Relaxed surfaces of Ba2ThPd3 (Immm)

Miller indices refer to the conventional cell with roughly a = 4.2 Å, b = 4.4 Å, c = 18.5 Å. A slab's termination, or an adsorbate's site, needn't be the most stable one. Unless it was free, the lattice is the bulk crystal's, which may come from another functional.

A (132) slab (16 Ba, 24 Pd and 8 Th atoms), relaxed in r2SCAN:
48
Lattice="9.5685 0 0 3.7192 12.4718 0 0 0 26.6865" pbc="T T F"
Ba 4.687 5.379 7.896
Ba 9.915 10.401 8.185
Pd 2.993 0.661 8.251
Th 0.593 1.698 8.748
Pd 2.469 7.938 8.715
Ba 5.231 9.769 8.92
Pd 8.569 3.935 8.957
Pd 2.895 3.218 9.482
Ba 6.341 1.836 9.74
Th 10.843 5.54 9.869
Pd 12.566 11.881 9.886
Pd 9.427 7.945 10.199
Pd 3.861 6.74 10.844
Ba 3.006 0.233 11.229
Pd 9.964 2.955 11.316
Ba 7.256 5.746 11.294
Th 11.794 9.087 11.383
Pd 10.237 11.492 11.5
Pd 4.598 10.461 12.167
Ba 3.619 3.978 12.439
Th 8.885 0.409 12.604
Pd 10.681 6.59 12.625
Ba 8.079 9.327 12.704
Pd 7.348 2.787 12.811
Pd 1.624 1.726 13.875
Ba 4.612 7.657 13.983
Th 9.656 4.103 14.083
Pd 11.579 10.393 14.061
Ba 5.354 0.534 14.248
Pd 8.094 6.523 14.519
Pd 2.454 5.492 15.187
Th 10.465 7.897 15.303
Pd 8.577 1.557 15.37
Ba 5.436 11.238 15.393
Ba 5.966 4.279 15.458
Pd 8.831 10.244 15.843
Pd 3.265 9.038 16.488
Pd 9.694 5.103 16.8
Th 11.417 11.444 16.817
Ba 2.632 2.676 16.947
Pd 6.077 1.294 17.205
Pd 0.403 0.577 17.729
Ba 7.46 7.215 17.766
Th 8.38 2.814 17.938
Pd 10.222 9.046 17.971
Pd 5.979 3.851 18.435
Ba 2.776 6.582 18.502
Ba 8.005 11.605 18.79

A (011) slab (8 Ba, 12 Pd and 4 Th atoms), relaxed in r2SCAN with the first 12 atoms held:
24
Lattice="4.0456 0 0 2.0228 9.3522 0 0 0 33.0036" pbc="T T F"
Pd 4.046 4.33 12.448
Th 2.023 2.36 12.959
Pd 4.046 0.391 13.47
Ba 2.023 5.94 14.457
Pd 4.046 2.95 15.233
Ba 4.046 9.312 16.008
Pd 4.046 5.51 16.995
Th 2.023 3.54 17.506
Pd 4.046 1.571 18.017
Ba 2.023 7.12 19.004
Pd 4.046 4.13 19.78
Ba 2.023 1.14 20.556
Pd 4.046 2.709 8.109
Th 2.023 0.922 8.752
Pd 2.023 8.425 9.334
Ba 2.023 4.778 9.622
Pd 4.046 1.724 10.809
Ba 4.046 7.937 11.705
Pd 4.046 6.923 21.511
Th 2.023 4.74 21.857
Pd 4.046 2.733 22.665
Pd 4.046 5.362 23.919
Ba 2.023 8.091 23.856
Ba 2.023 3.178 25.237

A (010) slab (10 Ba, 15 Pd and 5 Th atoms), relaxed in r2SCAN:
30
Lattice="4.0456 0 0 0 18.1048 0 0 0 25.1965" pbc="T T F"
Ba 0 6.411 7.637
Ba 0 11.694 7.637
Th 2.023 0 8.126
Pd 0 1.94 8.102
Pd 0 16.164 8.102
Pd 2.023 9.052 8.285
Ba 2.023 3.235 10.221
Pd 2.023 6.885 10.196
Pd 2.023 11.22 10.196
Ba 2.023 14.87 10.221
Pd 0 0 10.333
Th 0 9.052 10.416
Th 2.023 0 12.598
Pd 0 2.049 12.598
Ba 0 5.929 12.598
Pd 2.023 9.052 12.598
Ba 0 12.175 12.598
Pd 0 16.056 12.598
Th 0 9.052 14.781
Pd 0 0 14.864
Ba 2.023 3.235 14.975
Pd 2.023 6.885 15.001
Pd 2.023 11.22 15.001
Ba 2.023 14.87 14.975
Pd 2.023 9.052 16.912
Th 2.023 0 17.071
Pd 0 1.94 17.094
Pd 0 16.164 17.094
Ba 0 6.411 17.56
Ba 0 11.694 17.56

A (136) slab (18 Ba, 27 Pd and 9 Th atoms), relaxed in r2SCAN with the first 20 atoms held:
54
Lattice="11.1486 0 0 -5.6165 11.7402 0 0 0 27.6937" pbc="T T F"
Ba -1.764 11.703 11.844
Ba -3.492 7.845 11.906
Pd 1.9 6.242 12.303
Th 4.653 5.468 12.532
Pd 1.845 11.338 12.532
Pd 7.406 4.694 12.761
Ba 1.65 3.092 13.158
Ba 5.454 10.974 13.221
Pd -0.302 9.371 13.618
Pd 5.259 2.727 13.847
Th 2.451 8.597 13.847
Pd 5.204 7.823 14.076
Ba 8.869 2.363 14.535
Ba -0.552 6.22 14.473
Pd 3.112 0.76 14.932
Pd 3.057 5.856 15.161
Th 0.249 11.726 15.161
Pd 3.002 10.952 15.391
Ba 6.667 5.491 15.85
Ba -2.754 9.349 15.788
Ba 5.8 2.517 7.744
Pd 3.138 8.553 8.504
Th 5.73 7.831 8.824
Ba 0.912 1.35 8.971
Pd 8.591 1.881 9.01
Pd -2.937 8.654 9.038
Ba 2.71 5.448 9.188
Pd 6.335 0.099 9.803
Ba -1.926 4.918 9.771
Pd 5.971 5.175 9.957
Th 3.42 10.955 10.113
Pd 6.198 10.252 10.244
Ba 0.356 8.668 10.312
Pd 4.2 3.051 10.783
Pd 4.082 8.162 11.251
Th 6.905 2.306 11.402
Pd 9.864 1.693 11.485
Pd 0.655 3.761 16.209
Th 3.614 3.148 16.292
Pd 0.82 9.032 16.442
Pd 6.318 2.403 16.911
Ba 4.547 8.526 17.382
Pd -1.296 6.942 17.45
Th 1.482 6.239 17.581
Pd 4.548 0.279 17.737
Ba 1.296 0.536 17.923
Pd 4.183 5.355 17.89
Ba 7.808 0.006 18.506
Pd 1.928 3.573 18.683
Ba -1.542 4.105 18.722
Pd -3.309 8.541 18.656
Th -0.828 9.364 18.869
Pd 1.764 8.641 19.189
Ba 4.719 2.937 19.95
